Relaxed structures from a DFT study of AlMe2Cl adsorbed on hydroxylated β-Ga2O3(010), with 5.8 terminal OH and 5.8 bridging OH per nm²

They can include metastable forms and reference structures, such as a clean host or a free molecule. Learned potentials proposed many of the starting structures, and made any amorphous part.

A slab (AlC2ClGa48H38O88), relaxed in r2SCAN+rVV10 with the first 64 atoms held:
178
Lattice="11.595 0 0 -2.9132 11.8541 0 0 0 33" pbc="T T F"
H 0.086 2.013 5
H 5.877 2.017 5.003
H 3.481 5.823 5.08
H 9.279 5.826 5.08
H 0.776 6.104 5.14
H 6.575 6.106 5.142
H 3.143 9.469 5.338
H 8.938 9.467 5.337
O 2.661 6.245 5.365
O 8.458 6.245 5.366
O -0.102 5.953 5.536
O 5.697 5.956 5.538
O 2.764 10.25 5.752
O 8.56 10.249 5.751
O -0.211 1.915 5.909
O 5.583 1.913 5.912
H -0.789 7.461 6.334
H 5.008 7.463 6.335
H 4.661 0.448 6.402
H 10.461 0.448 6.402
H -1.98 11.414 6.382
H 3.818 11.414 6.382
H 4.384 3.201 6.571
H 10.173 3.206 6.567
Ga 0.117 4.928 7.009
Ga 5.914 4.929 7.009
Ga 2.827 6.977 6.999
Ga 8.624 6.977 7
O 1.466 0.061 7.066
O 7.263 0.061 7.067
O -1.32 7.886 7.054
O 4.476 7.888 7.054
O 1.3 11.826 7.138
O 7.098 11.827 7.137
O 1.547 3.789 7.156
O 7.344 3.789 7.156
O 4.306 3.982 7.152
O 10.102 3.982 7.155
O 1.374 8.075 7.207
O 7.172 8.075 7.207
Ga 1.709 9.922 7.244
Ga 7.506 9.922 7.244
Ga 1.116 1.959 7.26
Ga 6.912 1.959 7.261
Ga 2.921 4.041 8.534
Ga 8.717 4.042 8.535
Ga 4.236 1.048 8.644
Ga 10.034 1.049 8.644
O 2.686 2.036 8.598
O 8.483 2.036 8.598
O 0.06 5.902 8.586
O 5.857 5.903 8.587
O 2.857 5.961 8.554
O 8.654 5.961 8.554
Ga -0.029 7.827 8.558
Ga 5.768 7.827 8.558
O 0.17 9.835 8.603
O 5.967 9.835 8.604
Ga -1.381 10.825 8.586
Ga 4.416 10.825 8.587
O 2.834 9.941 8.747
O 8.632 9.941 8.747
O 0.025 1.931 8.768
O 5.823 1.93 8.769
O -1.287 7.873 10.044
O 4.512 7.882 10.041
O 1.539 3.854 10.133
O 7.341 3.852 10.137
O 4.147 3.985 10.053
O 9.943 3.985 10.068
Ga -0.04 4.846 10.08
Ga 5.764 4.843 10.08
Ga 2.904 7.011 10.059
Ga 8.698 6.999 10.072
O 1.33 8.009 10.137
O 7.129 8.006 10.134
O -1.407 11.822 10.15
O 4.272 0.049 10.187
O 10.078 0.048 10.186
Ga 1.324 1.878 10.216
Ga 7.128 1.878 10.217
Ga 1.546 9.991 10.21
Ga 7.344 9.988 10.21
O 4.396 11.819 10.154
O 2.771 2.069 11.649
Ga 2.972 4.061 11.564
Ga 8.784 4.052 11.601
O 0.033 5.882 11.602
O 5.835 5.888 11.596
O 2.804 5.976 11.579
O 8.609 5.967 11.594
Ga -0.118 7.807 11.568
Ga 5.688 7.808 11.565
O 0.094 9.799 11.636
O 5.898 9.8 11.635
Ga 4.353 1.076 11.72
Ga 10.15 1.061 11.728
O 5.969 1.934 11.743
O 0.158 1.951 11.745
O 8.576 2.064 11.653
O 2.707 9.937 11.737
O 8.509 9.922 11.736
Ga -1.478 10.797 11.688
Ga 4.324 10.799 11.698
O 4.244 4.028 13.023
O -1.402 7.84 13.021
O 4.388 7.876 13.001
O 10.022 4.029 13.109
Ga 0.027 4.859 13.131
Ga 5.849 4.872 13.126
Ga 2.804 7.01 13.091
Ga 8.592 6.974 13.129
O 4.29 0.048 13.243
O 10.097 0.034 13.248
Ga 1.429 1.888 13.222
Ga 7.243 1.877 13.229
O 1.617 3.913 13.186
O 7.415 3.911 13.181
O 7.033 7.949 13.154
O 1.24 7.979 13.156
Ga 1.442 9.978 13.224
Ga 7.242 9.96 13.224
O -1.41 11.82 13.22
O 4.386 11.813 13.24
Ga 3.155 3.988 14.538
Ga -0.311 7.877 14.531
Ga 5.479 7.863 14.534
O 5.859 1.998 14.631
O 2.805 2.133 14.605
O 8.628 2.132 14.586
Ga 8.845 4.017 14.63
O 5.836 5.963 14.624
O 0.042 9.725 14.593
O 5.848 9.702 14.582
O 0.116 1.972 14.696
O 0.16 5.938 14.667
O 8.671 5.948 14.669
O 2.74 5.964 14.651
O 2.743 9.918 14.729
O 8.553 9.876 14.728
Ga 4.257 1.039 14.805
Ga 10.072 1.05 14.813
Ga -1.415 10.822 14.779
Ga 4.406 10.815 14.803
H 1.125 5.923 14.898
H 3.288 6.445 15.35
H 5.415 5.515 15.394
H 9.177 6.455 15.369
H 8.004 10.303 15.433
H 0.66 1.743 15.47
H 6.281 2.295 15.456
H 2.21 10.306 15.459
H -0.871 4.8 15.981
O -1.327 7.539 16.03
O 4.358 7.558 15.974
O 10.08 4.086 16.128
O 4.106 4.327 16.056
O 7.369 11.802 16.235
O 4.447 0.043 16.299
O -1.351 11.776 16.316
H 4.024 8.332 16.434
O 4.566 11.589 16.416
H -1.708 8.308 16.462
H 4.32 3.594 16.636
Cl 7.21 3.932 16.722
H 6.517 11.697 16.691
H 0.665 11.773 16.715
H 6.631 0.024 16.775
H -2.215 11.756 16.754
Al 9.249 3.982 17.773
H 8.918 1.465 18.188
H 8.897 6.488 18.215
H 10.581 1.912 18.55
C 9.542 2.251 18.622
C 9.409 5.673 18.731
H -1.143 5.984 18.855
H 9.299 2.298 19.688
H 8.979 5.6 19.734

A slab (AlC2ClGa48H38O88), relaxed in r2SCAN+rVV10 with the first 64 atoms held:
178
Lattice="11.595 0 0 -2.9132 11.8541 0 0 0 33" pbc="T T F"
H 0.086 2.013 5
H 5.877 2.017 5.003
H 3.481 5.823 5.08
H 9.279 5.826 5.08
H 0.776 6.104 5.14
H 6.575 6.106 5.142
H 3.143 9.469 5.338
H 8.938 9.467 5.337
O 2.661 6.245 5.365
O 8.458 6.245 5.366
O -0.102 5.953 5.536
O 5.697 5.956 5.538
O 2.764 10.25 5.752
O 8.56 10.249 5.751
O -0.211 1.915 5.909
O 5.583 1.913 5.912
H -0.789 7.461 6.334
H 5.008 7.463 6.335
H 4.661 0.448 6.402
H 10.461 0.448 6.402
H -1.98 11.414 6.382
H 3.818 11.414 6.382
H 4.384 3.201 6.571
H 10.173 3.206 6.567
Ga 0.117 4.928 7.009
Ga 5.914 4.929 7.009
Ga 2.827 6.977 6.999
Ga 8.624 6.977 7
O 1.466 0.061 7.066
O 7.263 0.061 7.067
O -1.32 7.886 7.054
O 4.476 7.888 7.054
O 1.3 11.826 7.138
O 7.098 11.827 7.137
O 1.547 3.789 7.156
O 7.344 3.789 7.156
O 4.306 3.982 7.152
O 10.102 3.982 7.155
O 1.374 8.075 7.207
O 7.172 8.075 7.207
Ga 1.709 9.922 7.244
Ga 7.506 9.922 7.244
Ga 1.116 1.959 7.26
Ga 6.912 1.959 7.261
Ga 2.921 4.041 8.534
Ga 8.717 4.042 8.535
Ga 4.236 1.048 8.644
Ga 10.034 1.049 8.644
O 2.686 2.036 8.598
O 8.483 2.036 8.598
O 0.06 5.902 8.586
O 5.857 5.903 8.587
O 2.857 5.961 8.554
O 8.654 5.961 8.554
Ga -0.029 7.827 8.558
Ga 5.768 7.827 8.558
O 0.17 9.835 8.603
O 5.967 9.835 8.604
Ga -1.381 10.825 8.586
Ga 4.416 10.825 8.587
O 2.834 9.941 8.747
O 8.632 9.941 8.747
O 0.025 1.931 8.768
O 5.823 1.93 8.769
O -1.291 7.877 10.041
O 4.507 7.878 10.041
O 1.546 3.848 10.138
O 7.335 3.855 10.133
O 4.149 3.982 10.063
O 9.944 3.983 10.051
Ga -0.032 4.835 10.071
Ga 5.758 4.849 10.08
Ga 2.901 6.996 10.075
Ga 8.696 7.004 10.07
O 1.33 8.002 10.134
O 7.127 8.014 10.14
O 4.28 0.043 10.184
O 10.071 0.053 10.19
Ga 1.33 1.874 10.217
Ga 7.123 1.878 10.217
Ga 1.547 9.983 10.206
Ga 7.346 9.996 10.212
O -1.398 11.816 10.153
O 4.389 11.823 10.15
O 2.779 2.055 11.65
O 8.566 2.067 11.647
Ga 2.995 4.042 11.596
Ga 8.771 4.057 11.563
O 0.043 5.883 11.583
O 5.829 5.898 11.595
O 2.824 5.96 11.598
O 8.599 5.971 11.593
Ga -0.121 7.8 11.566
Ga 5.677 7.822 11.565
O 0.098 9.789 11.635
O 5.895 9.812 11.643
Ga 4.352 1.057 11.724
Ga 10.15 1.077 11.729
O 0.178 1.925 11.745
O 2.713 9.919 11.729
O 8.504 9.948 11.743
Ga -1.47 10.799 11.699
Ga 4.316 10.804 11.69
O 5.953 1.948 11.75
O 10.056 4 13.012
O -1.413 7.853 13.014
O 4.392 7.884 13.014
O 4.244 4.002 13.09
Ga 0.058 4.862 13.102
Ga 5.831 4.878 13.117
Ga 2.818 6.974 13.13
Ga 8.591 6.979 13.131
O 1.246 7.933 13.15
O 4.305 0.009 13.233
Ga 1.446 1.869 13.239
Ga 7.217 1.908 13.225
O 1.626 3.898 13.184
O 7.405 3.913 13.174
O 7.042 7.98 13.163
Ga 1.446 9.934 13.213
Ga 7.246 9.993 13.231
O -1.407 11.806 13.247
O 4.366 11.835 13.224
O 10.079 0.064 13.262
Ga 8.965 4.011 14.53
Ga -0.298 7.837 14.53
Ga 5.515 7.886 14.518
O 0.073 1.966 14.636
O 2.854 2.117 14.575
O 8.569 2.156 14.605
Ga 3.064 4.008 14.612
O 0.093 5.94 14.606
O 5.914 5.982 14.608
O 0.05 9.683 14.573
O 5.843 9.739 14.603
O 2.913 5.936 14.666
O 8.629 5.92 14.663
O 2.757 9.854 14.721
O 8.536 9.914 14.741
Ga 4.249 0.98 14.806
Ga 10.033 1.08 14.823
O 5.893 1.954 14.796
Ga -1.393 10.793 14.801
Ga 4.375 10.811 14.764
H 9.166 6.413 15.348
H 0.298 2.527 15.396
H -0.33 5.46 15.356
H 5.465 5.566 15.367
H 3.398 6.454 15.371
H 2.2 10.272 15.426
H 6.473 1.506 15.46
H 8.005 10.325 15.463
H 5.153 3.347 15.749
O 10.186 4.049 15.926
O 4.506 4.041 15.996
O -1.355 7.523 16.019
O 4.495 7.541 16.023
O 1.537 11.734 16.231
O 10.219 0.032 16.283
O 4.357 11.852 16.26
O -1.202 11.527 16.431
H -1.699 8.304 16.462
H 4.162 8.293 16.517
H 0.909 0.104 16.748
Cl 1.664 3.997 16.747
H 0.665 11.616 16.652
H 3.524 11.716 16.739
H 6.449 11.776 16.719
H 9.856 4.238 16.808
Al 3.751 3.971 17.693
H 3.419 1.47 18.228
H 3.399 6.466 18.218
H 5.125 1.867 18.324
C 4.121 2.249 18.535
C 3.968 5.647 18.661
H 5.012 5.973 18.703
H 4.045 2.341 19.622
H 3.627 5.535 19.695

A slab (AlC2ClGa48H38O88), relaxed in r2SCAN+rVV10 with the first 64 atoms held:
178
Lattice="11.595 0 0 -2.9132 11.8541 0 0 0 33" pbc="T T F"
H 0.086 2.013 5
H 5.877 2.017 5.003
H 3.481 5.823 5.08
H 9.279 5.826 5.08
H 0.776 6.104 5.14
H 6.575 6.106 5.142
H 3.143 9.469 5.338
H 8.938 9.467 5.337
O 2.661 6.245 5.365
O 8.458 6.245 5.366
O -0.102 5.953 5.536
O 5.697 5.956 5.538
O 2.764 10.25 5.752
O 8.56 10.249 5.751
O -0.211 1.915 5.909
O 5.583 1.913 5.912
H -0.789 7.461 6.334
H 5.008 7.463 6.335
H 4.661 0.448 6.402
H 10.461 0.448 6.402
H -1.98 11.414 6.382
H 3.818 11.414 6.382
H 4.384 3.201 6.571
H 10.173 3.206 6.567
Ga 0.117 4.928 7.009
Ga 5.914 4.929 7.009
Ga 2.827 6.977 6.999
Ga 8.624 6.977 7
O 1.466 0.061 7.066
O 7.263 0.061 7.067
O -1.32 7.886 7.054
O 4.476 7.888 7.054
O 1.3 11.826 7.138
O 7.098 11.827 7.137
O 1.547 3.789 7.156
O 7.344 3.789 7.156
O 4.306 3.982 7.152
O 10.102 3.982 7.155
O 1.374 8.075 7.207
O 7.172 8.075 7.207
Ga 1.709 9.922 7.244
Ga 7.506 9.922 7.244
Ga 1.116 1.959 7.26
Ga 6.912 1.959 7.261
Ga 2.921 4.041 8.534
Ga 8.717 4.042 8.535
Ga 4.236 1.048 8.644
Ga 10.034 1.049 8.644
O 2.686 2.036 8.598
O 8.483 2.036 8.598
O 0.06 5.902 8.586
O 5.857 5.903 8.587
O 2.857 5.961 8.554
O 8.654 5.961 8.554
Ga -0.029 7.827 8.558
Ga 5.768 7.827 8.558
O 0.17 9.835 8.603
O 5.967 9.835 8.604
Ga -1.381 10.825 8.586
Ga 4.416 10.825 8.587
O 2.834 9.941 8.747
O 8.632 9.941 8.747
O 0.025 1.931 8.768
O 5.823 1.93 8.769
O -1.285 7.881 10.041
O 4.51 7.874 10.044
O 1.544 3.852 10.137
O 7.336 3.854 10.133
O 4.145 3.985 10.068
O 9.945 3.986 10.054
Ga -0.033 4.842 10.08
Ga 5.757 4.846 10.081
Ga 2.901 6.998 10.072
Ga 8.701 7.011 10.06
O 1.332 8.006 10.134
O 7.127 8.009 10.137
O 4.28 0.047 10.186
O 10.069 0.049 10.186
Ga 1.33 1.878 10.216
Ga 7.122 1.877 10.216
Ga 1.547 9.988 10.21
Ga 7.343 9.991 10.21
O -1.402 11.819 10.153
O 4.39 11.821 10.151
O 8.569 2.069 11.649
Ga 2.987 4.052 11.601
Ga 8.77 4.061 11.565
O 0.038 5.888 11.596
O 5.83 5.882 11.603
O 2.812 5.966 11.594
O 8.601 5.976 11.579
Ga -0.109 7.808 11.565
Ga 5.68 7.806 11.568
O 0.101 9.8 11.635
O 5.892 9.799 11.637
Ga 4.353 1.061 11.729
Ga 10.151 1.076 11.72
O 0.172 1.934 11.744
O 5.956 1.951 11.745
O 2.779 2.064 11.653
O 2.712 9.922 11.736
O 8.505 9.937 11.737
Ga -1.473 10.799 11.698
Ga 4.319 10.796 11.689
O 10.042 4.028 13.024
O 4.395 7.84 13.021
O -1.409 7.875 13.002
O 4.224 4.028 13.109
Ga 0.052 4.872 13.127
Ga 5.824 4.859 13.132
Ga 2.795 6.973 13.13
Ga 8.602 7.01 13.091
O 4.299 0.034 13.248
O 10.087 0.048 13.243
Ga 1.446 1.877 13.23
Ga 7.227 1.888 13.222
O 1.618 3.911 13.181
O 7.414 3.913 13.187
O 1.236 7.948 13.154
O 7.038 7.979 13.157
Ga 1.445 9.959 13.224
Ga 7.24 9.978 13.224
O -1.411 11.813 13.24
O 4.388 11.82 13.221
Ga 8.953 3.988 14.539
Ga -0.318 7.862 14.534
Ga 5.486 7.876 14.532
O 0.062 1.998 14.631
O 2.83 2.131 14.587
O 8.603 2.133 14.605
Ga 3.048 4.016 14.63
O 0.039 5.963 14.624
O 0.051 9.701 14.582
O 5.84 9.724 14.594
O 5.914 1.971 14.696
O 2.876 5.947 14.669
O 5.957 5.938 14.669
O 8.538 5.964 14.651
O 2.756 9.876 14.728
O 8.541 9.917 14.729
Ga 4.274 1.05 14.813
Ga 10.055 1.038 14.805
Ga -1.391 10.815 14.803
Ga 4.383 10.822 14.78
H 6.922 5.923 14.899
H -0.382 5.515 15.394
H 9.086 6.444 15.351
H 3.381 6.455 15.37
H 2.207 10.303 15.433
H 6.458 1.74 15.47
H 0.484 2.293 15.457
H 8.008 10.304 15.459
H 4.927 4.792 15.985
O 4.469 7.54 16.031
O -1.438 7.557 15.975
O 4.283 4.079 16.129
O 9.903 4.327 16.057
O 1.573 11.8 16.235
O 10.245 0.042 16.299
O 4.447 11.776 16.316
H -1.77 8.332 16.436
O -1.233 11.588 16.416
H 4.085 8.31 16.459
H 10.118 3.593 16.636
Cl 1.414 3.936 16.722
H 0.721 11.695 16.692
H 6.463 11.773 16.715
H 0.832 0.022 16.775
H 3.583 11.755 16.755
Al 3.452 3.967 17.774
H 3.093 1.454 18.173
H 3.139 6.478 18.226
H 4.76 1.877 18.541
C 3.727 2.228 18.612
C 3.63 5.65 18.743
H 4.676 5.941 18.881
H 3.481 2.274 19.678
H 3.187 5.58 19.741

A slab (AlC2ClGa48H38O88), relaxed in r2SCAN+rVV10 with the first 64 atoms held:
178
Lattice="11.595 0 0 -2.9132 11.8541 0 0 0 33" pbc="T T F"
H 0.086 2.013 5
H 5.877 2.017 5.003
H 3.481 5.823 5.08
H 9.279 5.826 5.08
H 0.776 6.104 5.14
H 6.575 6.106 5.142
H 3.143 9.469 5.338
H 8.938 9.467 5.337
O 2.661 6.245 5.365
O 8.458 6.245 5.366
O -0.102 5.953 5.536
O 5.697 5.956 5.538
O 2.764 10.25 5.752
O 8.56 10.249 5.751
O -0.211 1.915 5.909
O 5.583 1.913 5.912
H -0.789 7.461 6.334
H 5.008 7.463 6.335
H 4.661 0.448 6.402
H 10.461 0.448 6.402
H -1.98 11.414 6.382
H 3.818 11.414 6.382
H 4.384 3.201 6.571
H 10.173 3.206 6.567
Ga 0.117 4.928 7.009
Ga 5.914 4.929 7.009
Ga 2.827 6.977 6.999
Ga 8.624 6.977 7
O 1.466 0.061 7.066
O 7.263 0.061 7.067
O -1.32 7.886 7.054
O 4.476 7.888 7.054
O 1.3 11.826 7.138
O 7.098 11.827 7.137
O 1.547 3.789 7.156
O 7.344 3.789 7.156
O 4.306 3.982 7.152
O 10.102 3.982 7.155
O 1.374 8.075 7.207
O 7.172 8.075 7.207
Ga 1.709 9.922 7.244
Ga 7.506 9.922 7.244
Ga 1.116 1.959 7.26
Ga 6.912 1.959 7.261
Ga 2.921 4.041 8.534
Ga 8.717 4.042 8.535
Ga 4.236 1.048 8.644
Ga 10.034 1.049 8.644
O 2.686 2.036 8.598
O 8.483 2.036 8.598
O 0.06 5.902 8.586
O 5.857 5.903 8.587
O 2.857 5.961 8.554
O 8.654 5.961 8.554
Ga -0.029 7.827 8.558
Ga 5.768 7.827 8.558
O 0.17 9.835 8.603
O 5.967 9.835 8.604
Ga -1.381 10.825 8.586
Ga 4.416 10.825 8.587
O 2.834 9.941 8.747
O 8.632 9.941 8.747
O 0.025 1.931 8.768
O 5.823 1.93 8.769
O -1.288 7.874 10.044
O 4.51 7.883 10.04
O 7.342 3.85 10.138
O 1.538 3.854 10.13
O 4.148 3.984 10.051
O 9.943 3.985 10.068
Ga -0.04 4.846 10.08
Ga 5.766 4.838 10.075
Ga 2.903 7.012 10.059
Ga 8.698 6.998 10.073
O 1.331 8.012 10.139
O 7.129 8.006 10.133
O -1.407 11.82 10.15
O 10.077 0.046 10.186
O 4.273 0.052 10.19
Ga 1.324 1.876 10.214
Ga 7.127 1.877 10.221
Ga 1.547 9.995 10.214
Ga 7.344 9.988 10.209
O 4.397 11.817 10.155
O 2.772 2.069 11.647
Ga 8.787 4.048 11.604
Ga 2.971 4.058 11.558
O 0.034 5.887 11.599
O 5.837 5.889 11.585
O 2.804 5.973 11.576
O 8.609 5.964 11.593
Ga -0.116 7.811 11.567
Ga 5.686 7.808 11.563
O 0.097 9.8 11.639
O 5.895 9.797 11.639
Ga 4.355 1.074 11.73
Ga 10.148 1.058 11.729
O 5.973 1.931 11.748
O 0.156 1.952 11.741
O 8.577 2.062 11.656
O 2.707 9.944 11.745
O 8.508 9.918 11.735
Ga -1.479 10.792 11.686
Ga 4.325 10.803 11.704
O 4.251 4.032 13.016
O -1.4 7.842 13.019
O 4.384 7.86 13.004
O 10.024 4.03 13.108
Ga 0.026 4.862 13.125
Ga 5.86 4.872 13.11
Ga 2.798 6.999 13.092
Ga 8.596 6.972 13.128
O 10.094 0.027 13.247
Ga 1.424 1.886 13.215
Ga 7.245 1.877 13.245
O 1.617 3.921 13.176
O 7.42 3.909 13.185
O 7.034 7.944 13.151
O 1.245 7.98 13.164
Ga 1.448 9.99 13.237
Ga 7.242 9.954 13.225
O -1.415 11.818 13.214
O 4.388 11.813 13.249
O 4.288 0.059 13.261
Ga 3.158 3.987 14.517
Ga 5.481 7.85 14.529
Ga -0.31 7.882 14.529
O 5.861 1.986 14.633
O 2.783 2.14 14.596
O 8.64 2.134 14.589
Ga 8.857 4.018 14.642
O 5.857 5.958 14.614
O 0.04 9.728 14.591
O 5.842 9.686 14.587
O 0.114 1.967 14.69
O 0.162 5.941 14.664
O 2.742 5.953 14.67
O 8.687 5.951 14.668
O 8.554 9.87 14.725
Ga 10.074 1.043 14.813
Ga 4.246 1.067 14.827
O 2.743 9.923 14.751
Ga -1.416 10.825 14.775
Ga 4.409 10.814 14.811
H 1.126 5.927 14.895
H 3.319 6.466 15.338
H 6.153 2.471 15.424
H 5.438 5.48 15.368
H 9.188 6.459 15.369
H 8.007 10.301 15.43
H 0.664 1.732 15.459
H 2.21 10.349 15.466
O 4.311 4.118 15.941
H -0.831 4.815 15.944
O -1.315 7.544 16.034
O 4.343 7.522 15.968
O 10.134 4.094 16.111
O 7.378 11.788 16.231
O 4.435 0.016 16.283
O -1.363 11.78 16.312
H 3.949 8.303 16.369
O 4.606 11.562 16.432
H -1.7 8.316 16.458
Cl 7.284 3.97 16.735
H 6.52 11.678 16.677
H -2.231 11.756 16.742
H 0.659 11.751 16.71
H 6.707 0.106 16.766
H 3.951 4.249 16.821
Al 9.329 3.982 17.764
H 8.972 1.466 18.168
H 9.038 6.49 18.259
H 10.644 1.887 18.512
C 9.611 2.241 18.597
C 9.532 5.651 18.754
H -1.013 5.935 18.88
H 9.382 2.287 19.666
H 9.107 5.567 19.759

A slab (Ga48H32O88), relaxed in r2SCAN+rVV10 with the first 64 atoms held:
168
Lattice="11.595 0 0 -2.9132 11.8541 0 0 0 29" pbc="T T F"
H 0.086 2.013 5
H 5.877 2.017 5.003
H 3.481 5.823 5.08
H 9.279 5.826 5.08
H 0.776 6.104 5.14
H 6.575 6.106 5.142
H 3.143 9.469 5.338
H 8.938 9.467 5.337
O 2.661 6.245 5.365
O 8.458 6.245 5.366
O -0.102 5.953 5.536
O 5.697 5.956 5.538
O 2.764 10.25 5.752
O 8.56 10.249 5.751
O -0.211 1.915 5.909
O 5.583 1.913 5.912
H -0.789 7.461 6.334
H 5.008 7.463 6.335
H 4.661 0.448 6.402
H 10.461 0.448 6.402
H -1.98 11.414 6.382
H 3.818 11.414 6.382
H 4.384 3.201 6.571
H 10.173 3.206 6.567
Ga 0.117 4.928 7.009
Ga 5.914 4.929 7.009
Ga 2.827 6.977 6.999
Ga 8.624 6.977 7
O 1.466 0.061 7.066
O 7.263 0.061 7.067
O -1.32 7.886 7.054
O 4.476 7.888 7.054
O 1.3 11.826 7.138
O 7.098 11.827 7.137
O 1.547 3.789 7.156
O 7.344 3.789 7.156
O 4.306 3.982 7.152
O 10.102 3.982 7.155
O 1.374 8.075 7.207
O 7.172 8.075 7.207
Ga 1.709 9.922 7.244
Ga 7.506 9.922 7.244
Ga 1.116 1.959 7.26
Ga 6.912 1.959 7.261
Ga 2.921 4.041 8.534
Ga 8.717 4.042 8.535
Ga 4.236 1.048 8.644
Ga 10.034 1.049 8.644
O 2.686 2.036 8.598
O 8.483 2.036 8.598
O 0.06 5.902 8.586
O 5.857 5.903 8.587
O 2.857 5.961 8.554
O 8.654 5.961 8.554
Ga -0.029 7.827 8.558
Ga 5.768 7.827 8.558
O 0.17 9.835 8.603
O 5.967 9.835 8.604
Ga -1.381 10.825 8.586
Ga 4.416 10.825 8.587
O 2.834 9.941 8.747
O 8.632 9.941 8.747
O 0.025 1.931 8.768
O 5.823 1.93 8.769
O 9.944 3.983 10.049
O -1.29 7.881 10.04
O 4.509 7.877 10.042
O 1.541 3.848 10.139
O 7.337 3.85 10.131
O 4.151 3.982 10.052
Ga -0.037 4.839 10.072
Ga 5.762 4.846 10.081
Ga 2.899 7.006 10.063
Ga 8.699 7.003 10.072
O 1.33 8.014 10.135
O 7.13 8.011 10.14
O 4.273 0.049 10.187
O 10.076 0.047 10.19
Ga 1.324 1.873 10.226
Ga 7.126 1.874 10.215
Ga 1.544 9.992 10.208
Ga 7.351 9.991 10.217
O -1.405 11.818 10.157
O 4.395 11.818 10.152
O 8.572 2.059 11.645
Ga 2.987 4.043 11.569
Ga 8.775 4.05 11.566
O 0.051 5.899 11.575
O 5.843 5.893 11.596
O 2.813 5.959 11.58
O 8.605 5.965 11.589
Ga -0.123 7.817 11.564
Ga 5.684 7.809 11.564
O 0.083 9.806 11.642
O 5.897 9.791 11.648
Ga 4.346 1.069 11.725
Ga 10.151 1.062 11.736
O 5.958 1.938 11.744
O 2.772 2.069 11.664
O 2.708 9.937 11.734
Ga -1.483 10.82 11.714
Ga 4.325 10.797 11.692
O 0.171 1.926 11.753
O 8.509 9.931 11.752
O 4.278 4.021 13.023
O 10.077 4.019 13
O -1.414 7.816 13.02
O 4.391 7.856 13.007
Ga 0.06 4.895 13.106
Ga 5.879 4.883 13.13
Ga 8.588 6.939 13.146
Ga 2.802 6.995 13.09
O 1.251 7.979 13.133
O 4.277 0.032 13.243
Ga 7.221 1.899 13.222
O 1.624 3.912 13.211
O 7.439 3.913 13.165
O 7.04 7.939 13.185
Ga 1.438 9.962 13.217
Ga 7.243 9.953 13.242
O 4.375 11.819 13.227
O 10.072 0.022 13.251
Ga 1.405 1.902 13.28
O -1.434 11.835 13.265
Ga 3.2 3.993 14.544
Ga 5.48 7.842 14.538
Ga -0.328 7.869 14.533
O 2.831 2.148 14.621
O 8.583 2.135 14.59
Ga 9.02 3.976 14.55
O 0.179 5.98 14.63
O 0.034 9.703 14.578
O 5.824 9.692 14.602
O 0.033 1.96 14.676
O 5.894 1.971 14.722
O 2.764 5.946 14.66
O 5.867 5.944 14.656
O 8.681 5.878 14.681
O 2.735 9.892 14.746
Ga 4.26 1.024 14.808
Ga 10.017 1.018 14.82
O 8.536 9.901 14.754
Ga -1.41 10.815 14.813
Ga 4.385 10.809 14.776
H 1.131 5.938 14.896
H -0.124 2.769 15.219
H 3.322 6.455 15.344
H 6.464 1.647 15.449
H 5.365 5.465 15.372
H 9.2 6.402 15.365
H 2.189 10.33 15.444
H 7.996 10.322 15.47
O 10.221 3.829 15.946
O 4.236 4.33 16.027
O -1.379 7.526 16.017
O 4.329 7.546 15.968
H -1.046 4.681 16.252
H 3.86 8.328 16.273
O 1.535 11.841 16.282
O 4.402 11.809 16.29
O 7.284 11.797 16.259
H -1.809 8.299 16.395
O -1.197 11.543 16.44
H 4.59 3.554 16.469
H 0.943 0.188 16.729
H 0.646 11.7 16.661
H 3.552 11.734 16.749
H 6.43 11.703 16.707

The free adsorbate (AlC2ClH6), relaxed in r2SCAN+rVV10:
10
AlC2ClH6
Al -0.374 -0.002 -0.447
C 0.045 1.725 0.325
H 0.195 2.484 -0.447
H 0.932 1.703 0.96
H -0.788 2.077 0.941
C 0.333 -1.719 0.103
H 0.976 -1.656 0.982
H 0.918 -2.171 -0.704
H -0.473 -2.424 0.322
Cl -1.764 -0.018 -2.036
